Relaxed structures from a DFT study of W on Ir's site at the 1/2⟨110⟩ 60° dislocation in Ir (Fm-3m)

They can include metastable forms and reference structures, such as a clean host or a free molecule. Learned potentials proposed many of the starting structures, and made any amorphous part.

The defect in the dipole's cell (Ir629W), relaxed in PBEsol with the first 429 atoms held:
630
Lattice="41.2196 0 -0.6772 1.2199 26.5685 0.7014 0 0 8.1259" pbc="T T T"
Ir 34.02 0.874 -0.262
Ir 29.19 1.041 -0.292
Ir 24.336 1.26 -0.314
Ir 38.848 0.854 -0.192
Ir 35.643 3.057 -0.193
Ir 30.854 3.17 -0.224
Ir 26.027 3.374 -0.24
Ir 32.51 5.323 -0.163
Ir 27.737 5.492 -0.171
Ir 22.82 5.698 -0.175
Ir 40.429 3.069 -0.131
Ir 37.247 5.254 -0.142
Ir 34.148 7.5 -0.118
Ir 38.822 7.468 -0.115
Ir 29.502 7.641 -0.119
Ir 24.94 7.872 -0.109
Ir 20.484 8.04 -0.073
Ir 35.735 9.694 -0.085
Ir 40.367 9.702 -0.11
Ir 31.114 9.81 -0.072
Ir 26.536 10.019 -0.053
Ir 37.292 11.902 -0.063
Ir 38.824 14.131 -0.053
Ir 40.341 16.377 -0.074
Ir 41.806 18.627 -0.056
Ir 16.011 7.983 0.024
Ir 32.693 11.983 -0.032
Ir 28.119 12.183 -0.007
Ir 34.266 14.157 0.003
Ir 29.71 14.351 0.036
Ir 35.823 16.353 0.028
Ir 31.289 16.51 0.081
Ir 37.31 18.581 0.092
Ir 32.864 18.65 0.14
Ir 28.342 18.902 0.157
Ir 35.217 20.875 0.216
Ir 30.177 21.048 0.21
Ir 11.497 7.925 0.259
Ir 40.238 20.882 0.269
Ir 36.831 23.016 0.337
Ir 31.897 23.159 0.285
Ir 27.056 23.379 0.269
Ir 28.732 25.497 0.338
Ir 8.376 9.992 0.387
Ir 5.27 12.09 0.448
Ir 6.76 14.384 0.36
Ir 3.665 16.476 0.445
Ir 38.463 25.213 0.425
Ir 33.594 25.281 0.363
Ir 2.274 7.549 0.544
Ir 6.922 7.704 0.468
Ir 3.773 9.811 0.503
Ir 2.172 14.21 0.516
Ir 41.779 23.073 0.463
Ir 2.463 0.949 0.604
Ir 3.997 3.19 0.607
Ir 0.762 5.301 0.563
Ir 5.506 5.436 0.586
Ir 0.671 11.952 0.553
Ir 7.292 1.122 0.678
Ir 8.803 3.365 0.669
Ir 10.305 5.602 0.677
Ir 13.699 3.519 0.879
Ir 21.9 1.357 1.022
Ir 18.641 3.585 1.041
Ir 36.431 0.846 1.119
Ir 31.609 0.943 1.074
Ir 26.766 1.15 1.052
Ir 33.252 3.097 1.143
Ir 28.447 3.265 1.122
Ir 23.597 3.489 1.104
Ir 15.245 5.711 1.092
Ir 38.034 3.048 1.187
Ir 34.88 5.274 1.2
Ir 39.614 5.263 1.228
Ir 30.131 5.398 1.186
Ir 25.317 5.599 1.183
Ir 20.22 5.746 1.175
Ir 36.484 7.469 1.239
Ir 41.159 7.496 1.235
Ir 31.819 7.558 1.235
Ir 27.206 7.746 1.238
Ir 18.258 8.008 1.315
Ir 22.705 7.995 1.259
Ir 33.421 9.737 1.276
Ir 38.051 9.682 1.26
Ir 28.818 9.905 1.289
Ir 24.265 10.141 1.319
Ir 34.992 11.925 1.309
Ir 39.591 11.913 1.266
Ir 30.401 12.073 1.334
Ir 36.546 14.123 1.334
Ir 41.104 14.159 1.255
Ir 38.084 16.353 1.338
Ir 3.972 20.985 1.343
Ir 2.131 25.277 1.271
Ir 25.842 12.299 1.363
Ir 31.987 14.239 1.375
Ir 27.432 14.466 1.405
Ir 33.558 16.403 1.414
Ir 39.549 18.618 1.397
Ir 5.482 23.209 1.39
Ir 6.988 25.452 1.382
Ir 13.752 7.978 1.495
Ir 29.015 16.632 1.451
Ir 35.088 18.574 1.476
Ir 30.62 18.785 1.506
Ir 32.638 20.94 1.566
Ir 37.769 20.859 1.583
Ir 27.77 21.151 1.564
Ir 29.471 23.274 1.63
Ir 9.222 7.81 1.74
Ir 10.664 10.097 1.656
Ir 7.565 12.187 1.735
Ir 5.95 16.577 1.71
Ir 39.316 23.04 1.737
Ir 34.341 23.053 1.656
Ir 36.027 25.218 1.743
Ir 31.159 25.386 1.703
Ir 26.309 25.604 1.682
Ir 6.079 9.893 1.807
Ir 4.466 14.286 1.794
Ir 40.907 25.24 1.843
Ir 0.049 0.886 1.904
Ir 1.602 3.119 1.934
Ir 3.131 5.362 1.928
Ir 4.603 7.618 1.871
Ir 1.461 9.747 1.895
Ir 2.972 12.011 1.86
Ir 1.386 16.41 1.887
Ir 2.84 18.652 1.851
Ir 4.875 1.031 1.997
Ir 6.399 3.274 1.99
Ir 7.892 5.521 1.958
Ir 11.224 3.461 2.081
Ir 16.165 3.555 2.34
Ir 12.782 5.647 2.277
Ir 34.02 0.874 2.447
Ir 29.19 1.041 2.416
Ir 24.336 1.26 2.395
Ir 21.138 3.581 2.435
Ir 1.477 20.935 2.418
Ir 38.848 0.854 2.517
Ir 35.643 3.057 2.515
Ir 30.854 3.17 2.485
Ir 26.027 3.374 2.469
Ir 32.51 5.323 2.546
Ir 27.737 5.492 2.538
Ir 17.706 5.741 2.507
Ir 22.82 5.698 2.534
Ir 40.429 3.069 2.577
Ir 37.247 5.254 2.567
Ir 34.148 7.5 2.59
Ir 38.822 7.468 2.594
Ir 29.502 7.641 2.589
Ir 24.94 7.872 2.6
Ir 20.484 8.04 2.636
Ir 35.735 9.694 2.624
Ir 40.367 9.702 2.598
Ir 31.114 9.81 2.636
Ir 37.292 11.902 2.645
Ir 40.341 16.377 2.635
Ir 16.011 7.983 2.732
Ir 26.536 10.019 2.656
Ir 32.693 11.983 2.677
Ir 28.119 12.183 2.702
Ir 38.824 14.131 2.655
Ir 34.266 14.157 2.712
Ir 29.71 14.351 2.745
Ir 35.823 16.353 2.737
Ir 41.806 18.627 2.653
Ir 3.046 23.114 2.665
Ir 4.559 25.355 2.693
Ir 31.289 16.51 2.79
Ir 37.31 18.581 2.8
Ir 32.864 18.65 2.849
Ir 28.342 18.902 2.866
Ir 35.217 20.875 2.925
Ir 30.177 21.048 2.919
Ir 11.497 7.925 2.968
Ir 40.238 20.882 2.977
Ir 36.831 23.016 3.045
Ir 31.897 23.159 2.993
Ir 27.056 23.379 2.977
Ir 28.732 25.497 3.046
Ir 8.376 9.992 3.096
Ir 6.76 14.384 3.069
Ir 5.106 18.754 3.079
Ir 38.463 25.213 3.134
Ir 33.594 25.281 3.072
Ir 6.922 7.704 3.177
Ir 3.773 9.811 3.212
Ir 5.27 12.09 3.156
Ir 2.172 14.21 3.225
Ir 3.665 16.476 3.154
Ir 41.779 23.073 3.171
Ir 2.463 0.949 3.312
Ir 3.997 3.19 3.316
Ir 0.762 5.301 3.272
Ir 5.506 5.436 3.295
Ir 2.274 7.549 3.253
Ir 0.671 11.952 3.262
Ir 7.292 1.122 3.386
Ir 8.803 3.365 3.377
Ir 10.305 5.602 3.386
Ir 13.699 3.519 3.587
Ir 21.9 1.357 3.731
Ir 18.641 3.585 3.749
Ir 36.431 0.846 3.828
Ir 31.609 0.943 3.783
Ir 26.766 1.15 3.761
Ir 28.447 3.265 3.831
Ir 23.597 3.489 3.813
Ir 15.245 5.711 3.801
Ir 38.034 3.048 3.895
Ir 33.252 3.097 3.852
Ir 34.88 5.274 3.908
Ir 39.614 5.263 3.937
Ir 30.131 5.398 3.894
Ir 25.317 5.599 3.892
Ir 20.22 5.746 3.883
Ir 36.484 7.469 3.947
Ir 41.159 7.496 3.944
Ir 31.819 7.558 3.943
Ir 27.206 7.746 3.947
Ir 18.258 8.008 4.023
Ir 22.705 7.995 3.968
Ir 33.421 9.737 3.985
Ir 38.051 9.682 3.968
Ir 28.818 9.905 3.998
Ir 24.265 10.141 4.028
Ir 34.992 11.925 4.018
Ir 39.591 11.913 3.974
Ir 30.401 12.073 4.043
Ir 36.546 14.123 4.043
Ir 41.104 14.159 3.963
Ir 38.084 16.353 4.047
Ir 2.131 25.277 3.98
Ir 25.842 12.299 4.071
Ir 31.987 14.239 4.084
Ir 27.432 14.466 4.114
Ir 33.558 16.403 4.122
Ir 39.549 18.618 4.106
Ir 3.972 20.985 4.051
Ir 5.482 23.209 4.098
Ir 6.988 25.452 4.091
Ir 13.752 7.978 4.203
Ir 29.015 16.632 4.16
Ir 35.088 18.574 4.184
Ir 30.62 18.785 4.215
Ir 32.638 20.94 4.275
Ir 37.769 20.859 4.292
Ir 27.77 21.151 4.273
Ir 29.471 23.274 4.339
Ir 9.222 7.81 4.449
Ir 10.664 10.097 4.365
Ir 7.565 12.187 4.444
Ir 5.95 16.577 4.419
Ir 39.316 23.04 4.446
Ir 34.341 23.053 4.365
Ir 31.159 25.386 4.411
Ir 26.309 25.604 4.39
Ir 6.079 9.893 4.516
Ir 4.466 14.286 4.503
Ir 36.027 25.218 4.452
Ir 0.049 0.886 4.613
Ir 1.602 3.119 4.642
Ir 3.131 5.362 4.637
Ir 4.603 7.618 4.579
Ir 1.461 9.747 4.604
Ir 2.972 12.011 4.569
Ir 1.386 16.41 4.595
Ir 2.84 18.652 4.56
Ir 40.907 25.24 4.552
Ir 4.875 1.031 4.705
Ir 6.399 3.274 4.699
Ir 7.892 5.521 4.667
Ir 11.224 3.461 4.79
Ir 16.165 3.555 5.048
Ir 12.782 5.647 4.985
Ir 29.19 1.041 5.125
Ir 24.336 1.26 5.103
Ir 21.138 3.581 5.144
Ir 1.477 20.935 5.127
Ir 34.02 0.874 5.156
Ir 38.848 0.854 5.226
Ir 35.643 3.057 5.224
Ir 30.854 3.17 5.194
Ir 26.027 3.374 5.178
Ir 27.737 5.492 5.246
Ir 17.706 5.741 5.216
Ir 22.82 5.698 5.243
Ir 40.429 3.069 5.286
Ir 32.51 5.323 5.254
Ir 37.247 5.254 5.275
Ir 34.148 7.5 5.299
Ir 38.822 7.468 5.302
Ir 29.502 7.641 5.298
Ir 24.94 7.872 5.308
Ir 20.484 8.04 5.344
Ir 35.735 9.694 5.333
Ir 40.367 9.702 5.307
Ir 31.114 9.81 5.345
Ir 40.341 16.377 5.343
Ir 16.011 7.983 5.441
Ir 26.536 10.019 5.365
Ir 37.292 11.902 5.354
Ir 32.693 11.983 5.385
Ir 28.119 12.183 5.411
Ir 38.824 14.131 5.364
Ir 34.266 14.157 5.42
Ir 35.823 16.353 5.446
Ir 41.806 18.627 5.361
Ir 3.046 23.114 5.374
Ir 4.559 25.355 5.402
Ir 29.71 14.351 5.454
Ir 31.289 16.51 5.499
Ir 37.31 18.581 5.509
Ir 32.864 18.65 5.557
Ir 28.342 18.902 5.574
Ir 35.217 20.875 5.634
Ir 30.177 21.048 5.628
Ir 11.497 7.925 5.676
Ir 40.238 20.882 5.686
Ir 31.897 23.159 5.702
Ir 27.056 23.379 5.686
Ir 8.376 9.992 5.804
Ir 6.76 14.384 5.778
Ir 5.106 18.754 5.788
Ir 36.831 23.016 5.754
Ir 38.463 25.213 5.842
Ir 33.594 25.281 5.78
Ir 28.732 25.497 5.755
Ir 6.922 7.704 5.885
Ir 3.773 9.811 5.921
Ir 5.27 12.09 5.865
Ir 2.172 14.21 5.933
Ir 3.665 16.476 5.862
Ir 41.779 23.073 5.88
Ir 2.463 0.949 6.021
Ir 3.997 3.19 6.024
Ir 0.762 5.301 5.981
Ir 5.506 5.436 6.003
Ir 2.274 7.549 5.961
Ir 0.671 11.952 5.971
Ir 7.292 1.122 6.095
Ir 8.803 3.365 6.086
Ir 10.305 5.602 6.094
Ir 13.699 3.519 6.296
Ir 21.9 1.357 6.439
Ir 36.431 0.846 6.537
Ir 31.609 0.943 6.492
Ir 26.766 1.15 6.47
Ir 28.447 3.265 6.539
Ir 23.597 3.489 6.521
Ir 18.641 3.585 6.458
Ir 15.245 5.711 6.509
Ir 38.034 3.048 6.604
Ir 33.252 3.097 6.561
Ir 34.88 5.274 6.617
Ir 39.614 5.263 6.645
Ir 30.131 5.398 6.603
Ir 25.317 5.599 6.6
Ir 20.22 5.746 6.592
Ir 36.484 7.469 6.656
Ir 41.159 7.496 6.652
Ir 31.819 7.558 6.652
Ir 27.206 7.746 6.655
Ir 18.258 8.008 6.732
Ir 22.705 7.995 6.677
Ir 33.421 9.737 6.694
Ir 38.051 9.682 6.677
Ir 28.818 9.905 6.707
Ir 24.265 10.141 6.737
Ir 34.992 11.925 6.726
Ir 39.591 11.913 6.683
Ir 41.104 14.159 6.672
Ir 2.131 25.277 6.689
Ir 30.401 12.073 6.752
Ir 25.842 12.299 6.78
Ir 36.546 14.123 6.752
Ir 31.987 14.239 6.792
Ir 27.432 14.466 6.823
Ir 33.558 16.403 6.831
Ir 38.084 16.353 6.755
Ir 39.549 18.618 6.814
Ir 3.972 20.985 6.76
Ir 5.482 23.209 6.807
Ir 6.988 25.452 6.799
Ir 13.752 7.978 6.912
Ir 29.015 16.632 6.869
Ir 35.088 18.574 6.893
Ir 30.62 18.785 6.923
Ir 32.638 20.94 6.983
Ir 37.769 20.859 7.001
Ir 27.77 21.151 6.981
Ir 29.471 23.274 7.048
Ir 10.664 10.097 7.074
Ir 5.95 16.577 7.128
Ir 34.341 23.053 7.074
Ir 31.159 25.386 7.12
Ir 26.309 25.604 7.099
Ir 9.222 7.81 7.158
Ir 6.079 9.893 7.224
Ir 7.565 12.187 7.153
Ir 4.466 14.286 7.211
Ir 39.316 23.04 7.155
Ir 36.027 25.218 7.16
Ir 0.049 0.886 7.322
Ir 3.131 5.362 7.346
Ir 4.603 7.618 7.288
Ir 1.461 9.747 7.313
Ir 2.972 12.011 7.277
Ir 1.386 16.41 7.304
Ir 2.84 18.652 7.269
Ir 40.907 25.24 7.261
Ir 4.875 1.031 7.414
Ir 1.602 3.119 7.351
Ir 6.399 3.274 7.407
Ir 7.892 5.521 7.376
Ir 11.224 3.461 7.498
Ir 12.782 5.647 7.694
Ir 16.165 3.555 7.757
Ir 1.477 20.935 7.836
Ir 21.138 3.581 7.852
Ir 17.706 5.741 7.925
Ir 3.046 23.114 8.083
Ir 4.559 25.355 8.11
Ir 5.106 18.754 8.497
Ir 21.998 10.229 -0.011
Ir 23.564 12.403 0.024
Ir 17.474 10.243 0.074
Ir 19.006 12.481 0.069
Ir 25.146 14.569 0.064
Ir 15.954 14.686 0.139
Ir 20.554 14.695 0.09
Ir 26.728 16.739 0.107
Ir 22.119 16.887 0.12
Ir 12.946 10.178 0.213
Ir 14.444 12.431 0.158
Ir 11.351 14.57 0.23
Ir 23.718 19.074 0.158
Ir 25.384 21.242 0.206
Ir 9.859 12.287 0.304
Ir 23.893 25.695 0.313
Ir 12.146 1.303 0.774
Ir 17.029 1.387 0.948
Ir 19.732 10.26 1.378
Ir 21.285 12.468 1.399
Ir 22.852 14.649 1.431
Ir 15.215 10.218 1.49
Ir 16.725 12.465 1.462
Ir 13.653 14.638 1.535
Ir 18.257 14.686 1.455
Ir 24.429 16.826 1.469
Ir 15.171 16.893 1.509
Ir 19.8 16.922 1.48
Ir 12.019 19.035 1.527
Ir 26.036 19 1.512
Ir 16.707 19.133 1.542
Ir 21.401 19.121 1.501
Ir 8.787 21.143 1.482
Ir 13.539 21.284 1.502
Ir 18.271 21.352 1.527
Ir 10.29 23.389 1.457
Ir 15.071 23.541 1.503
Ir 11.818 25.631 1.455
Ir 12.154 12.372 1.579
Ir 9.053 14.483 1.645
Ir 10.545 16.767 1.584
Ir 7.399 18.868 1.625
Ir 23.008 21.307 1.555
Ir 24.653 23.468 1.613
Ir 19.866 23.556 1.581
Ir 16.653 25.744 1.566
Ir 21.483 25.749 1.647
Ir 9.719 1.218 2.072
Ir 14.584 1.354 2.226
Ir 19.469 1.398 2.348
Ir 21.997 10.23 2.698
Ir 23.564 12.403 2.733
Ir 17.474 10.245 2.784
Ir 19.005 12.481 2.779
Ir 25.146 14.57 2.773
Ir 15.953 14.686 2.849
Ir 20.549 14.697 2.8
Ir 26.728 16.741 2.816
Ir 22.116 16.892 2.829
Ir 6.395 21.055 2.807
Ir 11.168 21.219 2.849
Ir 7.887 23.302 2.781
Ir 12.69 23.463 2.838
Ir 9.407 25.545 2.773
Ir 12.945 10.177 2.921
Ir 14.445 12.43 2.866
Ir 11.349 14.57 2.938
Ir 12.858 16.84 2.898
Ir 17.484 16.931 2.857
Ir 9.708 18.96 2.925
Ir 14.378 19.096 2.878
Ir 19.037 19.142 2.871
Ir 23.718 19.074 2.869
Ir 25.383 21.241 2.916
Ir 15.907 21.326 2.878
Ir 20.637 21.342 2.9
Ir 17.474 23.553 2.905
Ir 14.232 25.703 2.859
Ir 9.858 12.286 3.013
Ir 8.243 16.679 2.994
Ir 22.26 23.529 2.952
Ir 23.894 25.696 3.022
Ir 19.069 25.763 2.969
Ir 12.146 1.305 3.484
Ir 17.028 1.386 3.657
Ir 19.733 10.257 4.088
Ir 21.285 12.468 4.106
Ir 22.851 14.649 4.139
Ir 15.216 10.219 4.199
Ir 16.726 12.47 4.17
Ir 13.641 14.617 4.242
Ir 18.251 14.705 4.173
Ir 24.428 16.827 4.177
Ir 15.177 16.904 4.221
Ir 19.805 16.919 4.19
Ir 12.037 19.034 4.244
Ir 26.038 19.001 4.222
W 16.708 19.133 4.218
Ir 21.382 19.123 4.22
Ir 8.788 21.142 4.19
Ir 13.533 21.287 4.213
Ir 18.262 21.342 4.238
Ir 10.291 23.388 4.165
Ir 15.081 23.523 4.222
Ir 11.82 25.63 4.163
Ir 12.153 12.371 4.288
Ir 10.548 16.769 4.293
Ir 7.397 18.868 4.335
Ir 23.004 21.305 4.263
Ir 24.652 23.468 4.322
Ir 19.884 23.575 4.29
Ir 16.652 25.741 4.274
Ir 9.054 14.483 4.354
Ir 21.484 25.75 4.356
Ir 9.719 1.218 4.78
Ir 14.583 1.354 4.933
Ir 19.469 1.398 5.056
Ir 21.997 10.23 5.407
Ir 23.564 12.402 5.441
Ir 17.474 10.245 5.491
Ir 19.005 12.481 5.484
Ir 25.146 14.57 5.481
Ir 20.549 14.696 5.508
Ir 26.728 16.741 5.525
Ir 17.485 16.93 5.55
Ir 22.116 16.891 5.537
Ir 6.395 21.055 5.516
Ir 7.888 23.301 5.489
Ir 12.69 23.463 5.546
Ir 9.407 25.544 5.481
Ir 12.946 10.177 5.63
Ir 14.445 12.43 5.577
Ir 11.349 14.57 5.649
Ir 15.953 14.686 5.555
Ir 12.858 16.841 5.603
Ir 9.708 18.96 5.63
Ir 14.379 19.096 5.572
Ir 19.038 19.141 5.565
Ir 23.718 19.074 5.574
Ir 11.168 21.218 5.558
Ir 25.383 21.241 5.623
Ir 15.907 21.326 5.572
Ir 20.636 21.341 5.606
Ir 17.474 23.552 5.611
Ir 14.231 25.703 5.563
Ir 9.858 12.286 5.722
Ir 8.243 16.679 5.702
Ir 22.259 23.529 5.663
Ir 23.894 25.696 5.731
Ir 19.069 25.763 5.679
Ir 12.147 1.303 6.194
Ir 17.029 1.387 6.366
Ir 19.733 10.26 6.798
Ir 21.285 12.468 6.814
Ir 22.852 14.649 6.847
Ir 15.215 10.217 6.908
Ir 16.725 12.465 6.879
Ir 13.653 14.638 6.949
Ir 18.256 14.686 6.89
Ir 24.429 16.826 6.885
Ir 15.171 16.893 6.933
Ir 19.8 16.923 6.902
Ir 26.036 19.001 6.932
Ir 16.708 19.131 6.895
Ir 21.401 19.122 6.937
Ir 8.786 21.143 6.898
Ir 13.539 21.284 6.925
Ir 10.29 23.388 6.873
Ir 15.072 23.54 6.94
Ir 11.818 25.631 6.871
Ir 12.153 12.372 6.997
Ir 10.545 16.767 7.001
Ir 7.399 18.868 7.045
Ir 12.019 19.034 6.963
Ir 23.008 21.307 6.971
Ir 18.271 21.352 6.951
Ir 24.654 23.469 7.031
Ir 19.866 23.556 6.994
Ir 16.653 25.745 6.982
Ir 9.053 14.483 7.063
Ir 21.482 25.749 7.065
Ir 9.716 1.219 7.489
Ir 14.584 1.355 7.642
Ir 19.468 1.397 7.765
Ir 6.393 21.056 8.224
Ir 7.887 23.302 8.198
Ir 9.406 25.544 8.19
Ir 12.858 16.843 8.314
Ir 17.488 16.923 8.267
Ir 9.708 18.96 8.34
Ir 14.373 19.096 8.288
Ir 19.043 19.139 8.281
Ir 11.164 21.223 8.266
Ir 15.903 21.331 8.287
Ir 20.636 21.34 8.316
Ir 12.684 23.465 8.254
Ir 17.471 23.551 8.321
Ir 14.231 25.703 8.274
Ir 8.242 16.678 8.411
Ir 22.258 23.529 8.371
Ir 19.069 25.762 8.387

The defect in the perfect supercell (Ir242W), relaxed in PBEsol with the first 39 atoms held:
243
Lattice="21.1117 0 1.3543 11.7287 19.9043 1.3543 0 0 8.1259" pbc="T T T"
Ir 7.037 6.635 1.354
Ir 8.601 8.846 1.354
Ir 7.819 4.423 2.709
Ir 9.383 6.635 2.709
Ir 6.255 8.846 2.709
Ir 10.947 8.846 2.709
Ir 17.202 11.058 2.709
Ir 21.894 11.058 2.709
Ir 18.766 13.27 2.709
Ir 20.33 15.481 2.709
Ir 7.037 6.635 4.063
Ir 8.601 8.846 4.063
Ir 19.548 11.058 4.063
Ir 24.239 11.058 4.063
Ir 21.112 13.27 4.063
Ir 7.819 4.423 5.417
Ir 9.383 6.635 5.417
Ir 6.255 8.846 5.417
Ir 10.947 8.846 5.417
Ir 17.202 11.058 5.417
Ir 21.894 11.058 5.417
Ir 18.766 13.27 5.417
Ir 20.33 15.481 5.417
Ir 7.037 6.635 6.772
Ir 8.601 8.846 6.772
Ir 19.548 11.058 6.772
Ir 24.239 11.058 6.772
Ir 21.112 13.27 6.772
Ir 7.819 4.423 8.126
Ir 9.383 6.635 8.126
Ir 6.255 8.846 8.126
Ir 10.947 8.846 8.126
Ir 17.202 11.058 8.126
Ir 21.894 11.058 8.126
Ir 18.766 13.27 8.126
Ir 20.33 15.481 8.126
Ir 19.548 11.058 9.48
Ir 24.239 11.058 9.48
Ir 21.112 13.27 9.48
Ir 16.427 -0.001 1.347
Ir 17.985 2.203 1.347
Ir 2.364 -0.001 1.363
Ir 7.036 0 1.355
Ir 11.725 0 1.353
Ir 3.911 2.213 1.354
Ir 8.601 2.211 1.354
Ir 13.294 2.21 1.354
Ir 5.475 4.424 1.354
Ir 10.165 4.423 1.354
Ir 14.858 4.422 1.354
Ir 11.729 6.635 1.354
Ir 16.419 6.638 1.353
Ir 13.293 8.845 1.354
Ir 10.164 11.057 1.354
Ir 14.856 11.059 1.354
Ir 11.73 13.266 1.353
Ir 13.291 15.482 1.355
Ir -0.002 -0.002 2.709
Ir 4.695 0 2.709
Ir 9.383 0 2.71
Ir 14.054 0 2.718
Ir 18.767 0 2.676
Ir 1.562 2.208 2.708
Ir 6.257 2.213 2.708
Ir 10.945 2.213 2.708
Ir 15.641 2.209 2.711
Ir 20.329 2.211 2.711
Ir 3.128 4.423 2.708
Ir 12.51 4.424 2.708
Ir 17.195 4.441 2.718
Ir 21.892 4.421 2.707
Ir 4.691 6.635 2.709
Ir 14.073 6.635 2.708
Ir 18.767 6.636 2.708
Ir 23.457 6.635 2.708
Ir 15.639 8.846 2.71
Ir 20.33 8.848 2.709
Ir 25.021 8.847 2.709
Ir 7.818 11.056 2.709
Ir 12.51 11.059 2.71
Ir 26.584 11.057 2.709
Ir 9.382 13.267 2.708
Ir 14.076 13.268 2.708
Ir 23.456 13.269 2.709
Ir 28.149 13.268 2.71
Ir 10.953 15.462 2.718
Ir 15.639 15.481 2.708
Ir 25.02 15.481 2.71
Ir 29.714 15.483 2.708
Ir 12.507 17.694 2.711
Ir 17.204 17.692 2.708
Ir 21.893 17.692 2.709
Ir 26.587 17.695 2.708
Ir 31.275 17.7 2.702
Ir 2.366 -0.001 4.054
Ir 7.037 0 4.062
Ir 11.725 0 4.063
Ir 16.422 0.002 4.062
Ir 3.911 2.213 4.063
Ir 8.6 2.213 4.063
Ir 13.291 2.215 4.062
Ir 17.982 2.209 4.063
Ir 5.475 4.424 4.063
Ir 10.165 4.424 4.063
Ir 14.852 4.423 4.063
Ir 19.545 4.42 4.063
Ir 11.728 6.635 4.063
Ir 16.419 6.638 4.063
Ir 21.111 6.635 4.062
Ir 13.291 8.848 4.063
Ir 17.985 8.848 4.063
Ir 22.676 8.847 4.063
Ir 10.164 11.055 4.063
Ir 14.858 11.056 4.063
Ir 11.73 13.267 4.063
Ir 16.421 13.269 4.063
Ir 25.803 13.27 4.064
Ir 13.296 15.48 4.063
Ir 17.984 15.481 4.063
Ir 22.674 15.48 4.063
Ir 27.368 15.483 4.062
Ir 14.858 17.689 4.064
Ir 19.549 17.692 4.063
Ir 24.238 17.691 4.064
Ir 28.931 17.694 4.068
Ir 4.695 0 5.419
Ir 9.385 0 5.417
Ir 14.056 0.001 5.409
Ir 1.562 2.21 5.418
Ir 6.256 2.212 5.417
Ir 10.945 2.212 5.418
Ir 15.641 2.21 5.415
Ir 20.33 2.21 5.413
Ir 3.129 4.423 5.416
Ir 12.51 4.424 5.418
Ir 17.195 4.442 5.408
Ir 21.892 4.421 5.419
Ir 4.693 6.635 5.417
Ir 14.073 6.635 5.418
Ir 18.767 6.637 5.418
Ir 23.457 6.635 5.417
Ir 15.639 8.845 5.416
Ir 20.33 8.848 5.417
Ir 25.021 8.847 5.417
Ir 7.818 11.056 5.417
Ir 12.51 11.058 5.416
Ir 26.585 11.057 5.417
Ir 9.382 13.267 5.418
Ir 14.076 13.268 5.418
Ir 23.457 13.27 5.418
Ir 28.149 13.269 5.418
Ir 10.954 15.463 5.408
Ir 15.639 15.48 5.418
Ir 25.021 15.481 5.418
Ir 29.716 15.484 5.418
Ir 12.508 17.695 5.415
Ir 17.204 17.692 5.418
Ir 21.892 17.691 5.418
Ir 26.587 17.696 5.418
Ir 31.278 17.695 5.418
Ir 18.765 -0.001 5.45
Ir 2.346 0 6.772
Ir 7.037 0 6.772
Ir 11.727 0 6.774
Ir 16.428 0 6.779
Ir 21.105 0 6.779
Ir 3.907 2.212 6.771
Ir 8.601 2.211 6.771
Ir 13.295 2.21 6.771
Ir 17.986 2.204 6.778
Ir 5.474 4.423 6.771
Ir 10.164 4.423 6.772
Ir 14.858 4.422 6.772
Ir 19.547 4.421 6.773
Ir 11.729 6.635 6.772
Ir 16.419 6.638 6.773
Ir 21.111 6.636 6.77
Ir 13.293 8.845 6.772
Ir 17.985 8.848 6.772
Ir 22.676 8.848 6.771
Ir 10.164 11.057 6.772
Ir 14.856 11.059 6.772
Ir 11.73 13.266 6.774
Ir 16.42 13.269 6.772
Ir 25.803 13.269 6.772
Ir 13.291 15.482 6.772
Ir 17.984 15.481 6.772
Ir 22.674 15.48 6.772
Ir 27.369 15.483 6.774
Ir 14.855 17.694 6.772
Ir 19.548 17.693 6.772
Ir 24.238 17.691 6.772
Ir 28.932 17.693 6.77
Ir 4.693 0 8.124
Ir 9.383 0 8.126
Ir 14.074 0 8.126
W 18.766 0 8.126
Ir 1.562 2.21 8.124
Ir 6.256 2.212 8.125
Ir 10.946 2.212 8.126
Ir 15.635 2.214 8.126
Ir 20.322 2.199 8.125
Ir 3.129 4.423 8.127
Ir 12.51 4.422 8.126
Ir 17.203 4.423 8.126
Ir 21.906 4.441 8.125
Ir 4.692 6.636 8.126
Ir 14.074 6.634 8.126
Ir 18.766 6.633 8.126
Ir 23.458 6.636 8.126
Ir 15.638 8.848 8.126
Ir 20.33 8.847 8.126
Ir 25.019 8.844 8.126
Ir 7.818 11.057 8.126
Ir 12.511 11.056 8.126
Ir 26.586 11.058 8.126
Ir 9.383 13.271 8.126
Ir 14.075 13.271 8.126
Ir 23.457 13.268 8.126
Ir 28.151 13.268 8.125
Ir 10.946 15.48 8.127
Ir 15.639 15.482 8.126
Ir 25.02 15.481 8.125
Ir 29.714 15.482 8.128
Ir 12.513 17.69 8.127
Ir 17.203 17.692 8.126
Ir 21.893 17.692 8.127
Ir 26.587 17.695 8.128
Ir 31.276 17.701 8.134
Ir 21.104 -0.001 9.472
Ir 19.546 4.421 9.479
Ir 21.11 6.635 9.481
Ir 17.985 8.847 9.48
Ir 22.675 8.846 9.481
Ir 16.42 13.269 9.48
Ir 25.802 13.268 9.481
Ir 17.985 15.481 9.48
Ir 22.675 15.481 9.481
Ir 27.355 15.463 9.481
Ir 14.854 17.695 9.481
Ir 19.548 17.693 9.481
Ir 24.242 17.692 9.481
Ir 28.939 17.704 9.481
